Relaxed structures from a DFT study of these cases:
- an O vacancy with added N near the interface of amorphous HfO2 on amorphous InGa3Zn2O8
- an O vacancy near the interface of amorphous HfO2 on amorphous InGa3Zn2O8

They can include metastable forms and reference structures, such as a clean host or a free molecule. Learned potentials proposed many of the starting structures, and made any amorphous part.

A periodic cell (Ga30Hf40In10NO159Zn20, charge +3), relaxed in r2SCAN:
260
Lattice="11 0 0 0 11 0 0 0 25.96" pbc="T T T"
Ga 0.827 4.837 0.275
O 0.629 1.331 0.358
Ga 1.819 9.336 0.56
O 4.272 -0.001 0.666
O 4.502 5.75 0.68
O 0.636 7.948 0.762
O 3.48 8.465 0.895
Zn 4.755 1.893 1.042
O 10.237 5.812 0.982
In 9.704 2.453 1.108
O 7.648 9.97 1.342
O 1.828 5.51 1.726
O 7.166 5.879 1.713
Zn 7.252 0.86 1.75
Zn 7.081 7.978 1.811
In 9.758 9.854 1.85
O 1.002 10.349 1.909
Ga 1.384 1.3 2.125
Ga 4.502 9.782 2.107
O 3.139 2.033 2.197
O 6.221 2.611 2.158
Zn 5.775 4.56 2.2
Ga 0.494 6.783 2.303
O 9.076 7.81 2.283
O 0.571 3.053 2.359
O 9.316 0.875 2.471
Ga 8.884 5.585 2.533
In 3.455 6.796 2.463
O 8.852 3.711 2.571
Zn 2.65 3.847 2.725
O 5.233 8.086 2.855
O 5.74 0.062 3.007
O 1.685 7.879 3.169
O 4.247 4.947 3.368
O 3.313 10.165 3.457
O 10.568 5.8 3.582
Zn 4.011 0.996 3.736
Zn 7.566 2.8 3.679
Ga 1.475 9.682 3.73
Ga 0.187 4.08 3.89
O 1.157 0.757 4.041
O 10.305 9.652 3.987
O 8.128 6.094 4.243
In 10.073 0.809 4.499
In 9.082 7.951 4.478
Ga 6.74 10.649 4.477
O 1.915 4.301 4.563
Ga 5.462 7.886 4.712
O 7.118 8.888 4.674
O 7.989 1.022 4.895
O 3.47 6.957 4.866
O 10.254 2.965 5.015
O 6.533 3.581 5.062
Ga 3.466 5.113 5.165
O 3.637 1.926 5.312
Ga 7.196 5.196 5.505
O 1.663 9.402 5.611
O 5.865 6.425 5.715
O 5.876 0.242 5.99
In 1.886 1.135 6.054
Ga 2.798 8.093 6.133
Zn 5.001 2.922 6.162
O 9.764 7.893 6.447
O 4.616 8.713 6.358
O 10.806 0.277 6.509
Ga 7.416 1.174 6.74
Zn 0.057 9.283 6.708
Ga 10.447 3.407 6.783
O 4.032 4.561 6.844
O 7.991 5.168 7.184
O 10.598 5.155 7.241
Ga 4.794 10.39 7.158
O 0.984 2.543 7.356
Zn 5.67 7.216 7.418
O 3.095 0.002 7.481
O 9.03 2.335 7.478
O 6.242 2.347 7.565
Ga 9.159 6.578 7.584
O 2.102 7.479 7.73
O 8.28 10.77 7.686
Ga 9.888 0.68 8.076
Zn 0.989 5.912 8.206
O 7.431 7.583 8.219
In 7.651 3.652 8.614
O 0.527 9.748 8.65
Ga 7.509 9.381 8.746
O 5.808 10.32 8.691
Ga 4.18 4.704 8.759
O 4.57 6.715 8.915
Zn 1.765 2.622 9.03
Ga 2.279 10.33 8.984
O 3.727 2.922 9.192
O 10.245 6.86 9.188
Zn 5.374 1.741 9.256
O 5.973 4.653 9.541
Ga 2.898 7.43 9.477
O 2.415 5.491 9.565
O 3.483 9.203 9.844
O 9.954 0.993 9.873
Ga 10.772 8.621 9.927
O 8.997 9.231 9.938
O 1.938 0.77 10.025
O 7.141 2.132 10.046
In 6.342 6.602 10.215
O 8.828 4.28 10.294
O 6.45 8.723 10.511
O 1.362 7.785 10.635
Ga 5.058 9.977 10.593
Ga 9.598 5.882 10.675
O 4.784 0.769 10.814
O 1.218 3.172 10.808
Ga 8.396 1.089 10.874
Zn 0.396 0.281 11.021
In 3.184 1.998 11.326
Ga 1.912 4.885 11.323
O 8.195 6.856 11.325
Ga 8.078 8.754 11.526
Zn 7.366 3.552 11.555
O 0.038 5.328 11.676
O 3.529 4.015 11.788
O 10.915 9.5 11.829
O 7.793 10.658 11.841
O 5.059 6.642 11.936
In 10.409 3.149 12.046
O 8.583 2.233 12.291
Ga 1.059 8.039 12.488
O 5.123 9.785 12.637
O 10.97 1.144 12.668
Ga 4.722 5.007 12.659
O 2.139 6.212 12.853
O 6.306 4.145 12.979
O 2.734 0.961 13.078
Zn 5.709 7.889 13.202
O 7.568 8.564 13.41
Zn 3.409 10.181 13.447
Zn 10.175 10.492 13.431
O 10.57 7.391 13.47
O 1.079 3.54 13.564
O 9.593 4.408 13.72
Hf 6.813 10.62 13.655
Hf 0.312 5.494 13.86
O 2.206 8.547 13.898
Hf 1.229 1.667 14.235
N 5.931 1.802 14.312
O 4.425 5.122 14.531
Zn 8.905 7.377 14.553
O 8.607 10.766 14.585
Hf 3.223 6.824 14.722
O 0.486 10.734 14.936
Hf 6.102 3.875 15.013
O 4.996 7.81 14.994
O 5.02 1.882 15.163
O 10.355 2.145 15.363
O 7.46 5.275 15.38
O 1.712 5.655 15.399
O 3.256 10.287 15.351
O 5.904 10.458 15.436
O 7.725 2.558 15.603
Hf 9.303 4.022 15.676
O 10.178 5.957 15.657
O 2.437 1.99 15.861
Hf 9.022 1.002 16.142
Hf 1.506 9.537 16.101
O 7.88 7.736 16.252
Hf 6.069 8.787 16.544
O 2.648 7.695 16.629
Hf 4.097 0.436 16.672
O 10.958 8.206 16.762
O 0.048 3.999 17.006
Hf 0.717 6.287 17.066
O 5.787 4.205 17.271
Hf 7.136 5.879 17.336
Hf 1.809 3.064 17.412
O 9.855 10.55 17.448
O 8.579 4.505 17.558
O 2.255 10.627 17.649
O 5.846 1.112 17.661
O 5.44 7.168 17.675
Hf 9.138 8.593 17.808
O 4.692 9.706 17.803
O 9.242 1.957 17.975
O 7.36 9.7 17.962
O 2.217 4.951 18.084
O 3.484 2.018 18.159
Hf 3.643 7.963 18.505
O 0.84 1.864 18.668
Hf 5.343 2.812 18.704
O 8.226 6.937 18.697
O 10.729 5.814 18.846
Hf 9.988 3.705 18.872
O 1.636 7.595 19.021
Hf 10.094 0.552 19.204
Hf 6.493 0.025 19.382
Hf 2.653 0.539 19.526
O 10.114 8.523 19.553
O 6.945 2.163 19.79
O 3.804 6.427 19.826
Hf 1.694 5.689 19.975
O 4.651 0.945 20.102
O 8.67 4.574 20.108
O 3.208 9.482 20.053
O 0.785 10.817 20.172
O 8.412 10.868 20.165
O 0.626 3.988 20.302
O 4.603 3.637 20.404
Hf 9.408 6.495 20.417
O 9.776 2.173 20.527
Hf 0.906 8.81 20.616
O 6.168 9.793 20.996
O 2.377 1.855 21.111
O 0.34 6.835 21.279
O 8.094 7.718 21.331
Hf 7.664 3.27 21.363
Hf 4.567 5.397 21.49
Hf 0.496 2.399 21.58
O 6.591 4.967 21.818
O 2.494 5.512 21.827
Hf 4.343 9.091 21.905
Hf 8.178 9.654 21.868
Hf 4.255 2.05 22.041
O 10.326 9.518 21.974
O 5.285 7.253 22.074
O 2.286 8.416 22.156
O 9.08 5.604 22.378
O 4.15 0.014 22.517
O 6.243 2.178 22.518
Hf 7.26 6.68 22.933
O 8.678 2.843 23.042
O 4.185 3.975 22.974
O 0.457 0.973 23.204
O 0.43 3.552 23.153
Hf 1.562 6.762 23.161
O 7.305 8.69 23.523
O 8.72 10.778 23.535
Hf 10.713 10.189 23.82
O 3.159 1.741 24.046
Hf 9.591 4.458 23.981
O 0.256 8.201 23.979
O 4.297 8.971 24.009
O 5.81 5.954 24.417
O 3.12 6.388 24.362
Hf 7.094 2.199 24.468
O 0.288 5.805 24.576
Hf 3.897 10.897 24.592
O 6.053 0.301 24.659
Hf 1.25 2.225 24.675
O 8.536 6.429 24.672
Hf 4.117 4.488 24.918
O 1.889 10.263 24.935
O 8.005 3.898 25.186
Hf 7.5 9.989 25.187
Hf 4.659 7.477 25.341
O 5.393 2.991 25.428
O 10.651 3.494 25.544
O 2.3 3.846 25.523
Hf 10.158 7.38 25.47
O 9.621 9.433 25.572
Zn 7.15 5.493 25.825
O 8.186 1.228 25.895
O 6.337 8.353 25.939

A periodic cell (Ga30Hf40In10NO159Zn20, charge +3), relaxed in r2SCAN:
260
Lattice="11 0 0 0 11 0 0 0 25.96" pbc="T T T"
Ga 0.807 4.827 0.282
O 0.606 1.33 0.358
Ga 1.807 9.334 0.562
O 4.485 5.751 0.691
O 4.262 10.992 0.673
O 0.606 7.96 0.77
O 3.467 8.461 0.903
Zn 4.754 1.888 1.036
O 10.227 5.81 0.989
In 9.693 2.443 1.106
O 7.64 9.968 1.343
O 1.82 5.502 1.73
O 7.158 5.866 1.722
Zn 7.246 0.855 1.751
Zn 7.066 7.974 1.816
In 9.751 9.851 1.849
O 1.002 10.35 1.917
Ga 1.383 1.299 2.115
Ga 4.491 9.77 2.113
O 3.136 2.031 2.183
O 6.219 2.594 2.177
Zn 5.785 4.542 2.23
Ga 0.5 6.784 2.302
O 9.058 7.809 2.281
O 0.572 3.055 2.357
O 9.31 0.872 2.478
Ga 8.883 5.583 2.533
In 3.46 6.773 2.474
O 8.858 3.707 2.574
Zn 2.651 3.836 2.74
O 5.223 8.075 2.869
O 5.744 0.048 3.009
O 1.701 7.874 3.163
O 4.251 4.917 3.385
O 3.319 10.174 3.473
O 10.571 5.806 3.584
Zn 4.043 1.008 3.714
Zn 7.582 2.795 3.689
Ga 1.486 9.676 3.734
Ga 0.188 4.085 3.886
O 1.166 0.764 4.035
O 10.305 9.65 3.99
O 8.135 6.087 4.25
In 10.082 0.811 4.502
In 9.074 7.95 4.471
Ga 6.738 10.641 4.483
O 1.914 4.288 4.587
Ga 5.458 7.874 4.728
O 7.111 8.878 4.677
O 8.001 1 4.919
O 3.481 6.912 4.873
O 10.271 2.971 5.024
O 6.573 3.59 5.075
Ga 3.485 5.067 5.197
O 3.682 2.006 5.251
Ga 7.214 5.207 5.529
O 1.648 9.345 5.603
O 5.88 6.429 5.744
O 5.883 0.22 6.005
In 1.922 1.229 5.994
Ga 2.784 8.045 6.127
Zn 5.058 2.91 6.18
O 9.749 7.897 6.438
O 4.602 8.683 6.381
O 10.839 0.31 6.5
Zn 0.029 9.302 6.664
Ga 7.443 1.123 6.765
Ga 10.492 3.404 6.791
O 4.079 4.538 6.893
O 7.955 5.219 7.243
Ga 4.771 10.367 7.159
O 1.065 2.599 7.341
O 10.56 5.139 7.312
O 3.077 0.056 7.392
O 9.099 2.321 7.499
Zn 5.679 7.215 7.451
O 6.301 2.339 7.568
Ga 9.153 6.623 7.615
O 2.1 7.409 7.713
O 8.325 10.774 7.767
Ga 9.966 0.652 8.112
Zn 0.982 5.881 8.243
O 7.426 7.641 8.264
In 7.736 3.617 8.589
O 0.453 9.813 8.627
O 5.799 10.427 8.687
Ga 4.248 4.662 8.828
Ga 7.487 9.424 8.851
Ga 2.237 10.338 8.867
Zn 1.855 2.616 9.015
O 4.628 6.628 8.982
Zn 5.467 1.525 9.24
O 3.847 2.862 9.222
O 10.272 6.939 9.183
Ga 2.889 7.406 9.455
O 3.527 9.177 9.495
O 2.435 5.479 9.595
O 6.115 4.58 9.713
O 10.056 1.063 9.913
O 2.056 0.75 9.994
O 7.226 2.031 9.982
Ga 10.771 8.706 9.988
O 8.992 9.342 10.071
In 6.403 6.634 10.255
O 8.926 4.237 10.356
O 6.471 8.822 10.542
O 1.403 7.9 10.645
Ga 9.648 5.928 10.656
Ga 4.89 9.867 10.653
Ga 8.445 0.971 10.805
O 1.267 3.155 10.77
O 4.901 0.695 10.955
Zn 0.566 0.4 11.094
O 8.252 6.899 11.232
In 3.317 2.009 11.295
Zn 7.17 3.605 11.344
Ga 1.962 4.858 11.376
O 0.108 5.359 11.612
Ga 8.037 8.81 11.671
O 3.604 4.033 11.767
In 10.363 3.248 11.892
O 0.03 9.634 11.864
O 5.441 6.399 12.1
O 7.995 10.752 12.098
O 8.448 2.256 12.259
O 4.394 9.141 12.294
Ga 1.121 8.136 12.535
O 10.874 1.279 12.669
Ga 4.866 4.832 12.746
O 2.198 6.332 12.861
O 2.69 1.023 13.027
O 6.196 3.503 13.074
Zn 9.84 10.601 13.125
Zn 5.74 7.997 13.194
O 10.56 7.391 13.31
O 1.186 3.681 13.39
O 7.651 8.367 13.427
Zn 3.764 10.46 13.468
O 9.624 4.426 13.627
Hf 7.306 1.453 13.711
Hf 0.312 5.574 13.809
Hf 1.228 1.857 14.123
O 1.98 8.54 14.2
N 5.713 10.992 14.181
Zn 8.843 7.278 14.465
O 8.639 0.184 14.58
O 4.444 5.116 14.56
Hf 3.205 6.886 14.723
O 5.16 1.921 15.043
O 4.954 7.913 14.99
O 6.129 10.416 15.211
O 0.422 10.991 15.2
O 10.528 2.416 15.299
O 7.757 2.622 15.26
Hf 5.896 3.83 15.267
O 7.357 5.227 15.388
O 1.69 5.687 15.395
O 3.327 10.412 15.367
Hf 9.256 4.073 15.619
O 10.116 5.999 15.581
O 2.436 2.229 15.79
Hf 9.716 0.819 16.106
Hf 1.576 9.548 16.055
O 7.836 7.662 16.295
Hf 3.972 0.943 16.412
Hf 6.048 8.73 16.562
O 2.682 7.723 16.68
O 10.972 8.203 16.724
O 10.997 4.123 17.035
Hf 0.692 6.308 17.064
O 5.733 4.133 17.312
Hf 7.137 5.887 17.347
Hf 1.741 3.173 17.427
O 8.52 4.431 17.529
O 5.655 1.049 17.624
O 5.424 7.069 17.583
O 10.081 10.435 17.56
O 2.352 10.674 17.615
Hf 9.161 8.548 17.796
O 7.463 9.748 17.805
O 9.314 1.876 17.851
O 3.403 2.148 18.146
O 2.193 5.022 18.09
O 4.925 9.534 18.083
Hf 3.654 7.945 18.538
O 0.8 1.893 18.619
O 8.201 6.927 18.716
Hf 5.306 2.742 18.795
Hf 9.931 3.69 18.845
O 10.684 5.838 18.855
O 1.618 7.606 19.046
Hf 10.007 0.529 19.263
Hf 6.363 10.86 19.253
Hf 2.612 0.54 19.448
O 10.089 8.481 19.572
O 6.94 2.116 19.76
O 3.801 6.42 19.845
Hf 1.651 5.708 19.995
O 4.597 0.96 20.064
O 8.632 4.565 20.102
O 3.123 9.5 20.075
O 8.317 10.794 20.109
O 0.741 10.847 20.161
O 0.588 3.99 20.273
O 4.582 3.631 20.443
Hf 9.387 6.493 20.433
O 9.726 2.176 20.51
Hf 0.887 8.829 20.611
O 6.095 9.754 20.968
O 2.344 1.87 21.099
Hf 7.621 3.244 21.346
O 0.319 6.84 21.296
O 8.051 7.714 21.334
Hf 4.543 5.396 21.523
Hf 0.474 2.401 21.561
O 6.569 4.961 21.826
O 2.465 5.513 21.837
Hf 4.291 9.09 21.91
Hf 8.109 9.651 21.854
Hf 4.204 2.041 22.047
O 10.27 9.539 21.955
O 5.247 7.25 22.099
O 2.247 8.422 22.174
O 9.063 5.615 22.385
O 4.133 0.012 22.521
O 6.206 2.173 22.513
Hf 7.232 6.677 22.94
O 8.651 2.841 23.023
O 4.152 3.969 22.995
O 0.409 3.549 23.139
O 0.418 0.972 23.197
Hf 1.531 6.765 23.17
O 7.261 8.688 23.525
O 8.668 10.781 23.525
Hf 10.659 10.192 23.803
O 3.128 1.734 24.042
Hf 9.567 4.453 23.971
O 0.212 8.204 23.972
O 4.267 8.972 24.019
O 5.785 5.948 24.427
O 3.093 6.386 24.373
Hf 7.073 2.192 24.458
O 0.263 5.804 24.582
Hf 3.874 10.895 24.6
O 6.03 0.303 24.666
Hf 1.222 2.219 24.666
O 8.509 6.432 24.68
Hf 4.093 4.486 24.934
O 1.873 10.264 24.942
O 7.978 3.898 25.167
Hf 7.472 9.983 25.189
Hf 4.636 7.476 25.344
O 5.376 2.987 25.433
O 10.627 3.492 25.537
O 2.274 3.837 25.523
Hf 10.132 7.379 25.472
O 9.59 9.434 25.565
Zn 7.127 5.485 25.831
O 8.17 1.234 25.894
O 6.314 8.35 25.951

A periodic cell (Ga30Hf40In10NO159Zn20, charge +1), relaxed in r2SCAN:
260
Lattice="11 0 0 0 11 0 0 0 25.96" pbc="T T T"
O 6.327 8.331 0.007
Ga 0.86 4.801 0.239
O 0.632 1.297 0.349
Ga 1.83 9.302 0.55
O 4.533 5.694 0.726
O 4.281 10.96 0.659
O 0.6 7.958 0.777
O 3.482 8.423 0.906
Zn 4.775 1.861 0.99
O 10.267 5.783 0.971
In 9.715 2.423 1.073
O 7.68 9.941 1.335
Zn 7.273 0.836 1.71
O 1.846 5.481 1.705
O 7.193 5.843 1.709
Zn 7.099 7.944 1.802
In 9.784 9.821 1.821
O 1.037 10.329 1.909
Ga 1.406 1.277 2.097
O 6.233 2.594 2.136
Zn 5.741 4.547 2.121
Ga 4.513 9.747 2.091
O 3.162 2.007 2.158
O 0.6 3.032 2.337
Ga 0.519 6.758 2.28
O 9.08 7.78 2.291
O 9.344 0.853 2.452
Ga 8.91 5.575 2.521
In 3.476 6.749 2.47
O 8.901 3.694 2.558
Zn 2.666 3.812 2.714
O 5.246 8.058 2.855
O 5.766 0.041 2.971
O 1.713 7.852 3.154
O 4.258 4.89 3.382
O 3.35 10.147 3.467
Zn 7.573 2.814 3.636
O 10.596 5.786 3.57
Zn 4.057 0.988 3.692
Ga 1.508 9.661 3.719
Ga 0.191 4.058 3.855
O 1.189 0.756 4.022
O 10.319 9.645 3.97
O 8.167 6.077 4.247
Ga 6.76 10.648 4.447
In 10.098 0.801 4.478
In 9.088 7.951 4.463
O 1.913 4.254 4.568
Ga 5.471 7.887 4.706
O 7.126 8.886 4.667
O 8.018 0.999 4.89
O 3.476 6.892 4.859
O 10.284 2.954 5.008
O 6.602 3.584 5.06
O 3.688 2.01 5.215
Ga 3.474 5.049 5.17
Ga 7.219 5.21 5.51
O 1.647 9.336 5.581
O 5.894 6.442 5.717
O 5.873 0.247 5.944
In 1.918 1.279 5.982
Zn 5.067 2.92 6.13
Ga 2.776 8.031 6.1
O 4.59 8.695 6.326
O 9.747 7.919 6.431
O 10.852 0.332 6.489
Ga 7.448 1.126 6.733
Zn 0.044 9.316 6.666
Ga 10.48 3.413 6.772
O 4.086 4.54 6.855
Ga 4.758 10.384 7.097
O 7.948 5.23 7.226
O 1.065 2.642 7.333
O 10.546 5.158 7.266
O 3.072 0.086 7.368
Zn 5.665 7.238 7.416
O 6.299 2.348 7.526
O 9.092 2.331 7.484
Ga 9.142 6.639 7.599
O 2.067 7.421 7.68
O 8.341 10.776 7.716
Ga 9.968 0.656 8.111
Zn 0.949 5.896 8.231
O 7.41 7.652 8.24
In 7.725 3.63 8.575
O 0.451 9.844 8.612
O 5.817 10.41 8.583
Ga 4.225 4.696 8.789
Ga 7.477 9.447 8.808
O 4.583 6.659 8.918
Ga 2.232 10.406 8.869
Zn 1.791 2.668 9.047
Zn 5.433 1.564 9.143
O 3.791 2.928 9.212
O 10.258 6.95 9.164
Ga 2.853 7.435 9.426
O 3.503 9.2 9.454
O 6.082 4.627 9.643
O 2.385 5.517 9.577
O 10.032 1.062 9.909
O 7.197 2.042 9.95
O 1.993 0.818 9.979
Ga 10.773 8.746 9.988
O 8.985 9.338 10.03
In 6.368 6.683 10.2
O 8.897 4.253 10.332
O 6.455 8.887 10.504
Ga 9.604 5.944 10.627
O 1.392 7.934 10.628
Ga 4.847 9.887 10.631
O 4.769 0.706 10.711
Ga 8.436 1.04 10.823
O 1.138 3.216 10.77
Zn 0.555 0.478 11.154
O 8.205 6.917 11.195
In 3.326 2.046 11.309
Zn 7.119 3.623 11.312
Ga 1.863 4.901 11.352
O 0.042 5.45 11.644
Ga 8.025 8.834 11.624
O 3.495 4.089 11.771
O 0.034 9.66 11.854
In 10.279 3.303 11.986
O 5.256 6.625 11.96
O 8.052 10.766 12.097
O 8.354 2.309 12.273
O 4.355 9.284 12.297
Ga 1.15 8.181 12.543
Ga 4.75 5.044 12.632
O 10.771 1.296 12.714
O 2.147 6.404 12.849
O 6.125 3.828 12.918
O 2.533 1.045 12.955
Zn 5.707 8.151 13.155
Zn 9.849 10.565 13.179
O 5.359 0.848 13.394
O 1.082 3.72 13.411
O 10.58 7.506 13.415
O 7.626 8.405 13.367
Zn 3.69 10.536 13.525
Hf 7.325 1.266 13.72
O 9.545 4.533 13.651
Hf 0.274 5.635 13.846
Hf 1.175 1.895 14.169
O 2.084 8.663 14.151
O 4.454 5.3 14.464
Zn 8.888 7.452 14.498
N 5.437 1.629 14.645
Hf 3.238 6.966 14.716
O 8.553 10.981 14.713
Hf 5.92 3.831 15.017
O 4.983 8.146 14.98
O 7.778 2.681 15.119
O 0.443 0.018 15.223
O 10.431 2.399 15.271
O 1.709 5.765 15.357
O 3.412 10.623 15.461
O 10.138 5.977 15.641
Hf 9.206 4.085 15.653
O 7.222 5.167 15.698
O 2.432 2.329 15.757
Hf 9.705 0.782 16.131
Hf 1.628 9.568 16.086
O 7.97 7.801 16.209
Hf 4.227 1.244 16.285
O 2.743 7.735 16.634
Hf 6.132 8.611 16.607
O 5.054 3.311 16.734
O 0.047 8.186 16.7
O 0.07 4.057 17.022
Hf 0.727 6.278 17.064
Hf 1.828 3.141 17.478
O 5.46 7.019 17.513
O 5.718 0.955 17.631
O 8.571 4.3 17.597
O 10.143 10.389 17.55
Hf 7.061 5.659 17.741
Hf 9.208 8.523 17.754
O 7.523 9.735 17.808
O 2.255 10.278 17.817
O 9.302 1.795 17.862
O 2.254 5.016 18.065
O 3.361 1.964 18.189
O 5.026 9.454 18.159
Hf 3.632 8.003 18.513
O 0.772 1.838 18.597
O 8.259 6.907 18.715
Hf 5.297 2.747 18.801
Hf 10.033 3.607 18.836
O 10.743 5.767 18.864
O 1.624 7.566 19.036
O 6.068 4.622 19.069
Hf 10.043 0.454 19.262
Hf 6.393 10.837 19.261
Hf 2.666 0.427 19.453
O 10.136 8.427 19.571
O 6.935 1.993 19.764
O 3.828 6.445 19.773
Hf 1.727 5.671 19.981
O 4.63 0.858 20.077
O 3.18 9.419 20.137
O 8.366 10.732 20.133
O 8.796 4.505 20.164
O 0.749 10.795 20.203
O 0.736 3.9 20.254
Hf 9.461 6.455 20.44
O 9.766 2.115 20.5
O 4.311 3.411 20.474
Hf 0.919 8.782 20.605
O 6.144 9.694 21.004
O 2.344 1.671 21.153
Hf 7.663 3.166 21.261
Hf 4.681 5.275 21.279
O 0.384 6.771 21.3
O 8.07 7.649 21.322
Hf 0.517 2.319 21.538
O 2.61 5.528 21.798
Hf 8.121 9.585 21.844
O 6.638 4.859 21.855
Hf 4.354 8.999 21.909
Hf 4.225 1.972 22.028
O 10.293 9.454 21.966
O 5.297 7.138 22.065
O 2.277 8.387 22.197
O 9.127 5.625 22.409
O 6.242 2.1 22.489
O 4.175 10.923 22.531
O 4.242 3.951 22.938
Hf 7.248 6.612 22.922
O 8.685 2.801 22.973
O 0.458 3.492 23.116
Hf 1.613 6.716 23.142
O 0.424 0.924 23.216
O 7.275 8.624 23.531
O 8.685 10.729 23.514
Hf 10.681 10.135 23.787
Hf 9.615 4.392 23.922
O 3.167 1.688 24.04
O 0.28 8.158 23.974
O 4.306 8.893 24.029
Hf 7.109 2.148 24.405
O 3.118 6.335 24.42
O 5.821 5.905 24.456
O 0.309 5.758 24.554
Hf 3.906 10.831 24.573
O 6.063 0.26 24.666
Hf 1.261 2.174 24.652
O 8.532 6.402 24.689
Hf 4.143 4.441 24.842
O 1.906 10.228 24.935
O 8.029 3.846 25.133
Hf 7.499 9.933 25.17
O 5.423 2.949 25.397
Hf 10.173 7.324 25.432
Hf 4.67 7.414 25.361
O 10.672 3.462 25.519
O 2.324 3.797 25.493
O 9.612 9.383 25.545
Zn 7.193 5.426 25.822
O 8.204 1.205 25.874
